Relaxed structures from a DFT study of atomic O adsorbed on Si-terminated NbSi2(10-12)

They can include metastable forms and reference structures, such as a clean host or a free molecule. Learned potentials proposed many of the starting structures, and made any amorphous part.

A slab (Nb27OSi60), relaxed in rev-vdW-DF2 with the first 45 atoms held:
88
Lattice="14.3393 0 0 -4.658 10.7008 0 0 0 22.5" pbc="T T F"
Si 10.837 1.617 6
Si 6.56 2.243 6.037
Si -0.275 5.184 6
Si 9.787 5.81 6.037
Si 2.952 8.751 6
Si -1.325 9.377 6.037
Si 13.782 0.504 6.487
Si 2.67 4.071 6.487
Si 5.897 7.638 6.487
Nb 8.364 0.541 6.881
Si 4.105 1.081 6.863
Nb 11.592 4.108 6.881
Si 7.332 4.648 6.863
Nb 0.479 7.674 6.881
Si 10.559 8.215 6.863
Nb 0.284 2.986 7.313
Nb 3.511 6.553 7.313
Nb 6.738 10.12 7.313
Nb 1.702 0.082 7.744
Nb 4.929 3.648 7.744
Nb 8.156 7.215 7.744
Si 9.119 3.031 7.763
Si -1.993 6.598 7.763
Si 1.234 10.165 7.763
Si 12.238 1.901 8.138
Si 1.126 5.468 8.138
Si 4.353 9.035 8.138
Si 6.803 2.023 8.588
Si 2.526 2.649 8.626
Si 10.03 5.59 8.588
Si 5.753 6.216 8.626
Si -1.082 9.157 8.588
Si 8.981 9.783 8.626
Si 9.748 0.911 9.076
Si -1.364 4.478 9.076
Si 1.863 8.045 9.076
Nb 4.331 0.947 9.47
Si 0.071 1.487 9.451
Nb 7.558 4.514 9.47
Si 3.298 5.054 9.451
Nb 10.785 8.081 9.47
Si 6.525 8.621 9.451
Nb 10.589 3.393 9.901
Nb -0.523 6.96 9.901
Nb 2.704 10.526 9.901
Nb 12.007 0.488 10.312
Si 5.077 3.423 10.324
Nb 0.893 4.062 10.307
Si 8.33 6.994 10.322
Nb 4.124 7.63 10.344
Si -2.8 10.559 10.321
Si 8.226 2.298 10.708
Si 11.452 5.869 10.705
Si 0.336 9.441 10.716
Si 2.725 2.432 11.248
Si 12.828 3.056 11.169
Si 5.979 5.97 11.153
Si 1.73 6.639 11.184
Si 9.221 9.588 11.236
Si 4.959 10.198 11.189
Si 5.709 1.32 11.708
Si 8.952 4.843 11.665
Si -2.186 8.461 11.711
Nb 0.315 1.39 12.036
Nb 3.523 4.942 12.044
Nb 6.805 8.488 12.055
Si 10.465 1.894 12.224
Si -0.653 5.472 12.221
Si 2.556 9.047 12.185
Nb 3.349 0.206 12.406
Nb 6.591 3.75 12.404
Nb 9.759 7.353 12.465
Si 12.284 0.232 12.948
Nb 7.977 0.874 12.85
Si 1.143 3.822 12.937
Nb 11.183 4.471 12.866
Nb 0.075 8.025 12.872
Si 4.52 7.281 13.033
Si 4.19 2.619 13.208
Si -3.662 9.777 13.234
Si 6.702 6.099 13.467
O 7.94 7.286 13.533
Si 12.861 2.653 13.569
Si 8.936 3.278 13.609
Si 1.742 6.215 13.579
Si -2.212 6.882 13.603
Si 4.842 9.664 13.584
Si 1.035 10.431 13.604

A slab (Nb27OSi60), relaxed in rev-vdW-DF2 with the first 45 atoms held:
88
Lattice="14.3393 0 0 -4.658 10.7008 0 0 0 22.5" pbc="T T F"
Si 10.837 1.617 6
Si 6.56 2.243 6.037
Si -0.275 5.184 6
Si 9.787 5.81 6.037
Si 2.952 8.751 6
Si -1.325 9.377 6.037
Si 13.782 0.504 6.487
Si 2.67 4.071 6.487
Si 5.897 7.638 6.487
Nb 8.364 0.541 6.881
Si 4.105 1.081 6.863
Nb 11.592 4.108 6.881
Si 7.332 4.648 6.863
Nb 0.479 7.674 6.881
Si 10.559 8.215 6.863
Nb 0.284 2.986 7.313
Nb 3.511 6.553 7.313
Nb 6.738 10.12 7.313
Nb 1.702 0.082 7.744
Nb 4.929 3.648 7.744
Nb 8.156 7.215 7.744
Si 9.119 3.031 7.763
Si -1.993 6.598 7.763
Si 1.234 10.165 7.763
Si 12.238 1.901 8.138
Si 1.126 5.468 8.138
Si 4.353 9.035 8.138
Si 6.803 2.023 8.588
Si 2.526 2.649 8.626
Si 10.03 5.59 8.588
Si 5.753 6.216 8.626
Si -1.082 9.157 8.588
Si 8.981 9.783 8.626
Si 9.748 0.911 9.076
Si -1.364 4.478 9.076
Si 1.863 8.045 9.076
Nb 4.331 0.947 9.47
Si 0.071 1.487 9.451
Nb 7.558 4.514 9.47
Si 3.298 5.054 9.451
Nb 10.785 8.081 9.47
Si 6.525 8.621 9.451
Nb 10.589 3.393 9.901
Nb -0.523 6.96 9.901
Nb 2.704 10.526 9.901
Nb 12.005 0.498 10.314
Si 5.072 3.436 10.327
Nb 0.904 4.059 10.32
Si 8.31 6.99 10.321
Nb 4.112 7.634 10.317
Si -2.796 10.559 10.323
Si 8.229 2.299 10.714
Si 11.449 5.864 10.705
Si 0.337 9.436 10.722
Si 12.839 3.069 11.177
Si 1.718 6.639 11.204
Si 9.172 9.56 11.233
Si 4.947 10.194 11.172
Si 2.758 2.413 11.274
Si 5.943 6.002 11.262
Si 5.761 1.322 11.598
Si 8.942 4.895 11.699
Si -2.192 8.441 11.686
Nb 0.315 1.38 12.035
Nb 3.519 4.935 12.046
Nb 6.765 8.52 12.048
Si 10.454 1.896 12.207
Si -0.645 5.473 12.226
Si 2.573 9.054 12.193
Nb 3.359 0.181 12.447
Nb 6.598 3.775 12.401
Nb 9.817 7.33 12.399
Nb 7.958 0.891 12.885
Nb 11.192 4.454 12.863
Si 4.379 7.361 12.934
Nb 0.048 8.098 12.907
Si 12.268 0.248 12.95
Si 1.127 3.808 12.968
Si 7.44 6.197 13.21
Si -3.728 9.767 13.192
Si 4.285 2.65 13.252
Si 12.834 2.625 13.577
Si 8.93 3.311 13.602
Si 1.663 6.194 13.603
Si -2.203 6.836 13.604
Si 5.026 9.83 13.571
Si 5.571 0.548 13.921
O -0.132 9.896 14.028

A slab (Nb27OSi60), relaxed in rev-vdW-DF2 with the first 45 atoms held:
88
Lattice="14.3393 0 0 -4.658 10.7008 0 0 0 22.5" pbc="T T F"
Si 10.837 1.617 6
Si 6.56 2.243 6.037
Si -0.275 5.184 6
Si 9.787 5.81 6.037
Si 2.952 8.751 6
Si -1.325 9.377 6.037
Si 13.782 0.504 6.487
Si 2.67 4.071 6.487
Si 5.897 7.638 6.487
Nb 8.364 0.541 6.881
Si 4.105 1.081 6.863
Nb 11.592 4.108 6.881
Si 7.332 4.648 6.863
Nb 0.479 7.674 6.881
Si 10.559 8.215 6.863
Nb 0.284 2.986 7.313
Nb 3.511 6.553 7.313
Nb 6.738 10.12 7.313
Nb 1.702 0.082 7.744
Nb 4.929 3.648 7.744
Nb 8.156 7.215 7.744
Si 9.119 3.031 7.763
Si -1.993 6.598 7.763
Si 1.234 10.165 7.763
Si 12.238 1.901 8.138
Si 1.126 5.468 8.138
Si 4.353 9.035 8.138
Si 6.803 2.023 8.588
Si 2.526 2.649 8.626
Si 10.03 5.59 8.588
Si 5.753 6.216 8.626
Si -1.082 9.157 8.588
Si 8.981 9.783 8.626
Si 9.748 0.911 9.076
Si -1.364 4.478 9.076
Si 1.863 8.045 9.076
Nb 4.331 0.947 9.47
Si 0.071 1.487 9.451
Nb 7.558 4.514 9.47
Si 3.298 5.054 9.451
Nb 10.785 8.081 9.47
Si 6.525 8.621 9.451
Nb 10.589 3.393 9.901
Nb -0.523 6.96 9.901
Nb 2.704 10.526 9.901
Nb 12.009 0.497 10.31
Si 5.082 3.422 10.322
Nb 0.891 4.048 10.306
Si 8.317 6.994 10.319
Nb 4.124 7.634 10.313
Si -2.809 10.567 10.332
Si 8.222 2.301 10.711
Si 11.437 5.864 10.705
Si 0.342 9.431 10.707
Si 2.744 2.423 11.245
Si 12.814 3.053 11.186
Si 5.956 5.998 11.249
Si 1.723 6.62 11.165
Si 4.956 10.206 11.17
Si 9.177 9.582 11.267
Si 5.705 1.325 11.709
Si 8.928 4.894 11.711
Si -2.189 8.467 11.704
Nb 0.298 1.4 12.014
Nb 6.761 8.521 12.047
Nb 3.539 4.941 12.056
Si 10.429 1.906 12.193
Si -0.727 5.529 12.19
Si 2.584 9.062 12.213
Nb 3.375 0.19 12.414
Nb 6.585 3.766 12.411
Nb 9.811 7.339 12.406
Nb 7.959 0.9 12.87
Si 1.174 4.171 12.924
Nb 11.19 4.473 12.873
Si 4.408 7.459 12.936
Nb 0.074 8.048 12.87
Si 12.251 0.362 12.963
Si 4.218 2.624 13.224
Si 7.42 6.204 13.212
Si -3.683 9.774 13.218
Si 8.921 3.303 13.621
Si 2.047 6.582 13.596
Si -2.207 6.908 13.642
Si 5.075 9.913 13.588
Si 1.033 10.445 13.619
Si 12.939 2.734 13.66
O 0.385 2.882 13.772

A slab (Nb27OSi60), relaxed in rev-vdW-DF2 with the first 45 atoms held:
88
Lattice="14.3393 0 0 -4.658 10.7008 0 0 0 22.5" pbc="T T F"
Si 10.837 1.617 6
Si 6.56 2.243 6.037
Si -0.275 5.184 6
Si 9.787 5.81 6.037
Si 2.952 8.751 6
Si -1.325 9.377 6.037
Si 13.782 0.504 6.487
Si 2.67 4.071 6.487
Si 5.897 7.638 6.487
Nb 8.364 0.541 6.881
Si 4.105 1.081 6.863
Nb 11.592 4.108 6.881
Si 7.332 4.648 6.863
Nb 0.479 7.674 6.881
Si 10.559 8.215 6.863
Nb 0.284 2.986 7.313
Nb 3.511 6.553 7.313
Nb 6.738 10.12 7.313
Nb 1.702 0.082 7.744
Nb 4.929 3.648 7.744
Nb 8.156 7.215 7.744
Si 9.119 3.031 7.763
Si -1.993 6.598 7.763
Si 1.234 10.165 7.763
Si 12.238 1.901 8.138
Si 1.126 5.468 8.138
Si 4.353 9.035 8.138
Si 6.803 2.023 8.588
Si 2.526 2.649 8.626
Si 10.03 5.59 8.588
Si 5.753 6.216 8.626
Si -1.082 9.157 8.588
Si 8.981 9.783 8.626
Si 9.748 0.911 9.076
Si -1.364 4.478 9.076
Si 1.863 8.045 9.076
Nb 4.331 0.947 9.47
Si 0.071 1.487 9.451
Nb 7.558 4.514 9.47
Si 3.298 5.054 9.451
Nb 10.785 8.081 9.47
Si 6.525 8.621 9.451
Nb 10.589 3.393 9.901
Nb -0.523 6.96 9.901
Nb 2.704 10.526 9.901
Nb 12.004 0.498 10.318
Si 5.085 3.421 10.322
Nb 0.89 4.063 10.312
Si 8.312 6.993 10.32
Nb 4.119 7.628 10.315
Si -2.803 10.56 10.319
Si 8.219 2.293 10.712
Si 11.439 5.873 10.726
Si 0.336 9.44 10.716
Si 12.834 3.063 11.183
Si 5.963 6.003 11.233
Si 1.723 6.631 11.179
Si 9.187 9.565 11.241
Si 4.957 10.21 11.197
Si 2.73 2.432 11.251
Si 5.708 1.328 11.715
Si 8.94 4.882 11.684
Si -2.174 8.465 11.696
Nb 0.32 1.384 12.027
Nb 3.542 4.946 12.035
Nb 6.766 8.515 12.035
Si 10.446 1.884 12.175
Si -0.677 5.468 12.212
Si 2.577 9.025 12.213
Nb 3.351 0.206 12.406
Nb 6.571 3.79 12.419
Nb 9.808 7.35 12.4
Si 12.333 0.2 12.947
Nb 7.967 0.86 12.859
Si 1.156 3.794 12.945
Nb 0.077 8.005 12.862
Nb 11.148 4.441 12.98
Si 4.407 7.323 12.96
Si 4.2 2.636 13.209
Si 7.394 6.222 13.209
Si -3.69 9.769 13.209
Si 12.873 2.61 13.579
Si 1.707 6.165 13.573
Si -2.217 6.91 13.605
Si 4.859 9.661 13.585
Si 1.023 10.413 13.593
Si 8.768 3.208 13.682
O 9.928 3.996 14.546
